Relaxed structures: P-3m1 CaMg2N2(10-11) on I-42d CuGaSe2(101)

3 cells of CaMg2N2(10-11) on 2 of CuGaSe2(101), with [11-2-3] along [11-1]; the film is strained by +0.8% and −3.9% in the plane and +1.4% along its normal. The learned potential PET-MAD placed the film on the substrate, for up to three pairs of terminations. DFT then relaxed up to 6 Å on each side of the interface, with the rest of the substrate held and the rest of the film rigid, and the same atoms of each slab alone.

The interface (21 Ca, 20 Cu, 20 Ga, 42 Mg, 42 N and 40 Se atoms), relaxed in r2SCAN+rVV10:
185
Lattice="-2.7971 6.1885 0 -8.3915 -6.1885 0 0 0 57.6" pbc="T T F"
Se -9.774 -0.883 6.933
Se -4.179 -0.883 6.933
Se -7.077 -3.274 7.944
Se -4.28 2.914 7.944
Ga -8.784 0.838 8.121
Ga -3.19 0.838 8.121
Ga -5.606 -1.532 8.718
Ga -2.809 4.657 8.718
Se -6.907 0.423 9.497
Se -1.313 0.423 9.497
Cu -8.279 -3.852 9.937
Cu -5.482 2.336 9.937
Se -9.787 -2.083 10.634
Se -4.193 -2.083 10.634
Cu -8.424 -0.21 11.25
Cu -2.83 -0.21 11.25
Se -6.998 -4.522 11.868
Se -4.201 1.666 11.868
Ga -5.594 -2.662 12.51
Ga -2.797 3.527 12.51
Se -7.014 -0.798 13.133
Se -1.42 -0.798 13.133
Ga -8.392 -5.124 13.757
Ga -5.594 1.065 13.757
Se -6.993 2.938 14.4
Se -1.399 2.938 14.4
Cu -8.392 -1.397 15.005
Cu -2.797 -1.397 15.005
Se -9.768 0.466 15.628
Se -4.174 0.466 15.628
Cu -5.594 -3.859 16.252
Cu -2.797 2.329 16.252
Se -6.993 -2.006 16.857
Se -4.196 4.183 16.857
Ga -5.594 -0.133 17.5
Ga -2.797 6.055 17.5
Se -7.014 1.73 18.124
Se -1.42 1.73 18.124
Ga -8.392 -2.595 18.747
Ga -5.594 3.593 18.747
Se -9.79 -0.722 19.39
Se -4.196 -0.722 19.39
Cu -8.392 1.131 19.995
Cu -2.797 1.131 19.995
Se -6.971 -3.194 20.619
Se -4.174 2.994 20.619
Cu -5.594 -1.331 21.242
Cu -2.797 4.858 21.242
Se -6.993 0.523 21.847
Se -1.399 0.523 21.847
Ga -8.392 -3.793 22.49
Ga -5.594 2.396 22.49
Se -9.812 -1.93 23.114
Se -4.217 -1.93 23.114
Ga -8.392 -0.066 23.738
Ga -2.797 -0.066 23.738
Se -6.993 -4.382 24.381
Se -4.196 1.806 24.381
Cu -5.594 -2.529 24.985
Cu -2.797 3.66 24.985
Se -6.971 -0.665 25.609
Se -1.377 -0.665 25.609
Cu -8.409 -4.986 26.218
Cu -5.561 1.172 26.255
Se -6.959 3.051 26.778
Se -1.418 3.062 26.799
Ga -8.4 -1.295 27.445
Ga -2.762 -1.304 27.524
Se -9.792 0.569 28.042
Se -4.11 0.624 28.09
Ga -5.542 -3.77 28.65
Ga -2.7 2.492 28.774
Se -6.928 -1.856 29.306
Cu -0.304 0.043 29.531
Cu -5.838 0.214 29.557
Se -4.297 4.233 29.559
Se -1.267 1.923 30.531
Se -7.141 1.853 30.582
Cu -8.063 -2.389 31.265
Cu -5.651 3.551 31.518
Mg -7.472 -0.095 32.514
Mg -4.515 1.614 32.648
Mg -1.967 3.788 32.628
N -8.262 -2.039 33.123
Ca -5.526 -2.511 33.152
Ca -8.293 -4.662 33.31
N -5.499 -0.031 33.252
Ca -2.561 -0.407 33.359
N -2.685 2.035 33.417
N -5.761 3.334 33.454
N -8.63 1.285 33.72
N -2.991 5.346 33.7
Mg -9.402 -0.543 34.295
Mg -6.629 1.548 34.294
Mg -3.83 3.542 34.36
Mg -7.826 -2.407 35.278
Mg -5.051 -0.346 35.263
Mg -2.253 1.722 35.377
N -8.661 -4.168 35.995
N -5.864 -2.105 35.996
N -3.071 -0.076 36.006
Ca -8.89 1.633 36.15
Ca -6.114 3.708 36.233
Ca -3.275 5.739 36.187
N -9.052 -0.858 36.331
N -6.274 1.256 36.336
N -3.506 3.298 36.413
Mg -9.876 -2.615 37.02
Mg -7.083 -0.552 36.999
Mg -4.314 1.493 37.023
Mg -8.369 -4.462 38.084
Mg -5.572 -2.399 38.084
Mg -2.775 -0.336 38.084
N -6.391 -4.181 38.767
N -3.593 -2.118 38.767
N -0.796 -0.055 38.767
Ca -9.393 -0.451 38.931
Ca -6.595 1.612 38.931
Ca -3.798 3.674 38.931
N -9.597 -2.91 39.096
N -6.8 -0.847 39.096
N -4.003 1.216 39.096
Mg -7.619 -2.63 39.779
Mg -4.822 -0.567 39.779
Mg -2.025 1.496 39.779
Mg -6.117 -4.478 40.846
Mg -3.32 -2.416 40.846
Mg -0.523 -0.353 40.846
N -9.734 -0.072 41.529
N -6.936 1.991 41.529
N -4.139 4.053 41.529
Ca -9.938 -2.531 41.693
Ca -7.141 -0.468 41.693
Ca -4.344 1.595 41.693
N -7.346 -2.927 41.857
N -4.549 -0.864 41.857
N -1.752 1.199 41.857
Mg -8.165 -4.709 42.541
Mg -5.368 -2.646 42.541
Mg -2.571 -0.584 42.541
Mg -9.46 -0.369 43.607
Mg -6.663 1.693 43.607
Mg -3.866 3.756 43.607
N -7.482 -0.089 44.291
N -4.685 1.974 44.291
N -1.888 4.037 44.291
Ca -7.687 -2.547 44.455
Ca -4.89 -0.485 44.455
Ca -2.093 1.578 44.455
N -7.892 -5.006 44.619
N -5.095 -2.943 44.619
N -2.297 -0.881 44.619
Mg -8.711 1.462 45.302
Mg -5.914 3.525 45.302
Mg -3.117 5.588 45.302
Mg -9.982 -2.437 46.36
Mg -7.185 -0.374 46.36
Mg -4.388 1.689 46.36
N -7.998 -2.167 47.003
N -5.201 -0.105 47.003
N -2.404 1.958 47.003
Ca -8.191 -4.638 47.201
Ca -5.394 -2.575 47.201
Ca -2.597 -0.512 47.201
N -8.398 1.166 47.384
N -5.601 3.229 47.384
N -2.804 5.292 47.384
Mg -9.223 -0.605 48.087
Mg -6.426 1.458 48.087
Mg -3.629 3.521 48.087
Mg -7.672 -2.485 49.039
Mg -4.874 -0.422 49.039
Mg -2.077 1.641 49.039
N -8.503 -4.262 49.718
N -5.706 -2.199 49.718
N -2.909 -0.136 49.718
N -8.855 -0.935 50.148
N -6.058 1.128 50.148
Ca -8.775 1.606 50.081
N -3.261 3.191 50.148
Ca -5.978 3.669 50.081
Ca -3.181 5.731 50.081
Mg -9.666 -2.738 50.707
Mg -6.869 -0.675 50.707
Mg -4.072 1.388 50.707

The strained slab of P-3m1 CaMg2N2(10-11) alone (21 Ca, 42 Mg and 42 N atoms), relaxed in r2SCAN+rVV10:
105
Lattice="-2.7971 6.1885 0 -8.3915 -6.1885 0 0 0 32" pbc="T T F"
Mg -7.416 -0.274 6.998
Mg -4.619 1.788 6.998
Mg -1.821 3.851 6.997
N -8.227 -2.075 7.548
N -5.43 -0.013 7.548
N -2.633 2.05 7.547
Ca -8.268 -4.607 7.617
Ca -5.471 -2.544 7.617
Ca -2.673 -0.482 7.614
N -8.575 1.251 7.973
N -5.778 3.314 7.973
N -2.981 5.377 7.973
Mg -9.406 -0.53 8.649
Mg -6.609 1.533 8.649
Mg -3.812 3.596 8.649
Mg -7.837 -2.405 9.606
Mg -5.039 -0.343 9.605
Mg -2.243 1.72 9.605
N -8.656 -4.182 10.295
N -5.859 -2.119 10.295
N -3.062 -0.057 10.295
Ca -8.879 1.627 10.497
Ca -6.082 3.69 10.497
Ca -3.285 5.753 10.498
N -9.065 -0.84 10.68
N -6.267 1.223 10.681
N -3.471 3.286 10.68
Mg -9.88 -2.628 11.327
Mg -7.082 -0.566 11.327
Mg -4.285 1.497 11.327
Mg -8.357 -4.468 12.391
Mg -5.56 -2.405 12.391
Mg -2.763 -0.342 12.391
N -6.379 -4.187 13.074
N -3.582 -2.124 13.074
N -0.785 -0.061 13.074
Ca -9.381 -0.457 13.238
Ca -6.584 1.606 13.238
Ca -3.787 3.668 13.238
N -9.586 -2.916 13.402
N -6.789 -0.853 13.402
N -3.991 1.21 13.402
Mg -7.608 -2.636 14.085
Mg -4.811 -0.573 14.085
Mg -2.013 1.49 14.085
Mg -6.106 -4.484 15.152
Mg -3.309 -2.421 15.152
Mg -0.512 -0.359 15.152
N -9.722 -0.078 15.836
N -6.925 1.985 15.836
N -4.128 4.048 15.836
Ca -9.927 -2.537 16
Ca -7.13 -0.474 16
Ca -4.333 1.589 16
N -7.335 -2.933 16.164
N -4.537 -0.87 16.164
N -1.74 1.193 16.164
Mg -8.154 -4.715 16.847
Mg -5.356 -2.652 16.847
Mg -2.559 -0.59 16.847
Mg -9.449 -0.375 17.914
Mg -6.652 1.687 17.914
Mg -3.855 3.75 17.914
N -7.471 -0.095 18.597
N -4.674 1.968 18.597
N -1.876 4.031 18.597
Ca -7.676 -2.553 18.762
Ca -4.878 -0.491 18.762
Ca -2.081 1.572 18.762
N -7.88 -5.012 18.926
N -5.083 -2.949 18.926
N -2.286 -0.886 18.926
Mg -8.699 1.457 19.609
Mg -5.902 3.519 19.609
Mg -3.105 5.582 19.609
Mg -9.971 -2.443 20.667
Mg -7.174 -0.38 20.667
Mg -4.377 1.683 20.667
N -7.986 -2.173 21.31
N -5.189 -0.11 21.31
N -2.392 1.952 21.31
Ca -8.18 -4.644 21.507
Ca -5.383 -2.581 21.507
Ca -2.586 -0.518 21.507
N -8.386 1.16 21.69
N -5.589 3.223 21.69
N -2.792 5.286 21.69
Mg -9.212 -0.611 22.394
Mg -6.415 1.452 22.394
Mg -3.617 3.515 22.394
Mg -7.66 -2.491 23.346
Mg -4.863 -0.428 23.346
Mg -2.066 1.635 23.346
N -8.492 -4.268 24.024
N -5.695 -2.205 24.024
N -2.897 -0.142 24.024
Ca -8.764 1.6 24.387
Ca -5.967 3.663 24.387
Ca -3.17 5.725 24.387
N -8.844 -0.941 24.454
N -6.047 1.122 24.454
N -3.249 3.185 24.454
Mg -9.655 -2.744 25.013
Mg -6.858 -0.681 25.013
Mg -4.061 1.382 25.013

The interface (21 Ca, 20 Cu, 20 Ga, 42 Mg, 42 N and 40 Se atoms), relaxed in r2SCAN+rVV10:
185
Lattice="-2.7971 6.1885 0 -8.3915 -6.1885 0 0 0 57.6" pbc="T T F"
Se -7.374 1.667 6.853
Se -1.78 1.667 6.853
Cu -8.472 -5.806 7.543
Cu -5.675 0.382 7.543
Cu -8.714 -3.24 8.138
Cu -5.917 2.949 8.138
Se -9.686 -0.962 8.436
Se -4.092 -0.962 8.436
Ga -8.307 1.01 8.944
Ga -2.712 1.01 8.944
Se -6.971 -3.348 9.689
Se -4.174 2.841 9.689
Ga -5.59 -1.436 10.286
Ga -2.793 4.752 10.286
Se -6.996 0.419 10.924
Se -1.402 0.419 10.924
Cu -8.397 -3.923 11.528
Cu -5.6 2.265 11.528
Se -9.768 -2.063 12.151
Se -4.174 -2.063 12.151
Cu -8.392 -0.199 12.775
Cu -2.797 -0.199 12.775
Se -6.993 -4.535 13.38
Se -4.196 1.654 13.38
Ga -5.594 -2.662 14.023
Ga -2.797 3.527 14.023
Se -7.014 -0.798 14.646
Se -1.42 -0.798 14.646
Ga -8.392 -5.124 15.27
Ga -5.594 1.065 15.27
Se -6.993 2.938 15.913
Se -1.399 2.938 15.913
Cu -8.392 -1.397 16.518
Cu -2.797 -1.397 16.518
Se -9.768 0.466 17.142
Se -4.174 0.466 17.142
Cu -5.594 -3.859 17.765
Cu -2.797 2.329 17.765
Se -6.993 -2.006 18.37
Se -4.196 4.183 18.37
Ga -5.594 -0.133 19.013
Ga -2.797 6.055 19.013
Se -7.014 1.73 19.637
Se -1.42 1.73 19.637
Ga -8.392 -2.595 20.26
Ga -5.594 3.593 20.26
Se -9.79 -0.722 20.904
Se -4.196 -0.722 20.904
Cu -8.392 1.131 21.508
Cu -2.797 1.131 21.508
Se -6.971 -3.194 22.132
Se -4.174 2.994 22.132
Cu -5.594 -1.331 22.756
Cu -2.797 4.858 22.756
Se -6.993 0.523 23.36
Se -1.399 0.523 23.36
Ga -8.392 -3.793 24.003
Ga -5.594 2.396 24.003
Se -9.812 -1.93 24.627
Se -4.217 -1.93 24.627
Ga -8.392 -0.066 25.251
Ga -2.797 -0.066 25.251
Se -6.974 -4.388 25.881
Se -4.202 1.795 25.907
Cu -5.599 -2.525 26.527
Cu -2.765 3.598 26.586
Se -1.361 -0.658 27.091
Se -6.923 -0.601 27.081
Cu -8.236 -5.112 27.788
Cu -5.521 1.257 27.873
Se -9.504 -3.118 28.224
Se -7.087 2.99 28.419
Ga -2.926 -1.28 28.825
Ga -8.366 -1.036 28.969
Ga -3.203 2.563 29.12
Se -4.188 0.518 29.764
Se -9.787 0.679 29.787
Se -4.251 4.099 30.532
Ga -5.547 -3.517 30.606
Se -7.019 -1.65 30.78
N -5.061 -3.719 32.405
Mg -9.044 0.71 32.534
Mg -5.845 2.991 32.452
Mg -3.399 5.173 32.769
Ca -8.31 -2.867 33.237
Ca -5.193 -0.808 33.188
N -8.175 -5.416 33.371
N -2.637 -1.336 33.372
Ca -2.553 1.241 33.364
N -4.965 1.52 33.726
N -7.881 -0.544 33.808
N -2.257 3.631 33.781
Mg -6.987 1.266 34.217
Mg -4.232 3.355 34.45
Mg -9.843 -0.758 34.488
Mg -8.598 -5.057 35.376
Mg -2.992 -0.956 35.382
Mg -5.825 -3.01 35.558
N -7.76 -3.321 36.109
N -4.958 -1.262 36.074
N -2.172 0.809 36.092
Ca -7.549 -0.844 36.198
Ca -4.748 1.18 36.225
N -7.388 1.646 36.323
Ca -1.958 3.251 36.287
N -10.157 -0.485 36.502
N -4.548 3.644 36.477
Mg -9.36 1.288 37.114
Mg -6.511 3.384 37.1
Mg -3.746 5.45 37.108
Mg -8.064 -3.031 38.172
Mg -5.267 -0.968 38.172
Mg -2.469 1.095 38.172
N -7.245 -1.248 38.855
N -4.448 0.814 38.855
N -1.65 2.877 38.855
Ca -9.837 -0.853 39.019
Ca -7.04 1.21 39.019
Ca -4.243 3.273 39.019
N -6.835 -4.582 39.184
N -4.038 -2.519 39.184
N -1.241 -0.457 39.184
Mg -8.813 -4.862 39.867
Mg -6.016 -2.8 39.867
Mg -3.219 -0.737 39.867
Mg -7.518 -0.951 40.934
Mg -4.721 1.112 40.934
Mg -1.924 3.175 40.934
N -9.496 -1.232 41.617
N -6.699 0.831 41.617
N -3.902 2.894 41.617
Ca -9.291 1.227 41.781
Ca -6.494 3.29 41.781
Ca -3.697 5.353 41.781
N -9.087 -4.566 41.945
N -6.29 -2.503 41.945
N -3.492 -0.44 41.945
Mg -8.268 -2.783 42.628
Mg -5.47 -0.72 42.628
Mg -2.673 1.343 42.628
Mg -9.769 -0.934 43.695
Mg -6.972 1.128 43.695
Mg -4.175 3.191 43.695
N -8.95 0.848 44.379
N -6.153 2.911 44.379
N -3.356 4.973 44.379
Ca -8.745 -4.945 44.543
Ca -5.948 -2.882 44.543
Ca -3.151 -0.819 44.543
N -8.541 -2.486 44.707
N -5.744 -0.423 44.707
N -2.946 1.64 44.707
Mg -7.722 -0.703 45.39
Mg -4.925 1.359 45.39
Mg -2.127 3.422 45.39
Mg -9.247 1.133 46.448
Mg -6.45 3.196 46.448
Mg -3.653 5.259 46.448
N -8.435 -5.325 47.091
N -5.638 -3.262 47.091
N -2.84 -1.199 47.091
Ca -8.241 -2.854 47.289
Ca -5.444 -0.792 47.289
Ca -2.647 1.271 47.289
N -8.035 -0.407 47.471
N -5.237 1.656 47.471
N -2.44 3.719 47.471
Mg -10.007 -0.699 48.175
Mg -7.209 1.364 48.175
Mg -4.412 3.427 48.175
Mg -8.761 -5.007 49.127
Mg -5.964 -2.944 49.127
Mg -3.167 -0.882 49.127
N -7.929 -3.231 49.806
N -5.132 -1.168 49.806
N -2.335 0.895 49.806
Ca -7.657 -0.847 50.169
N -10.375 -0.369 50.235
Ca -4.86 1.216 50.169
N -7.577 1.694 50.235
Ca -2.063 3.279 50.169
N -4.78 3.757 50.235
Mg -6.766 -4.754 50.794
Mg -3.969 -2.691 50.794
Mg -1.172 -0.629 50.794
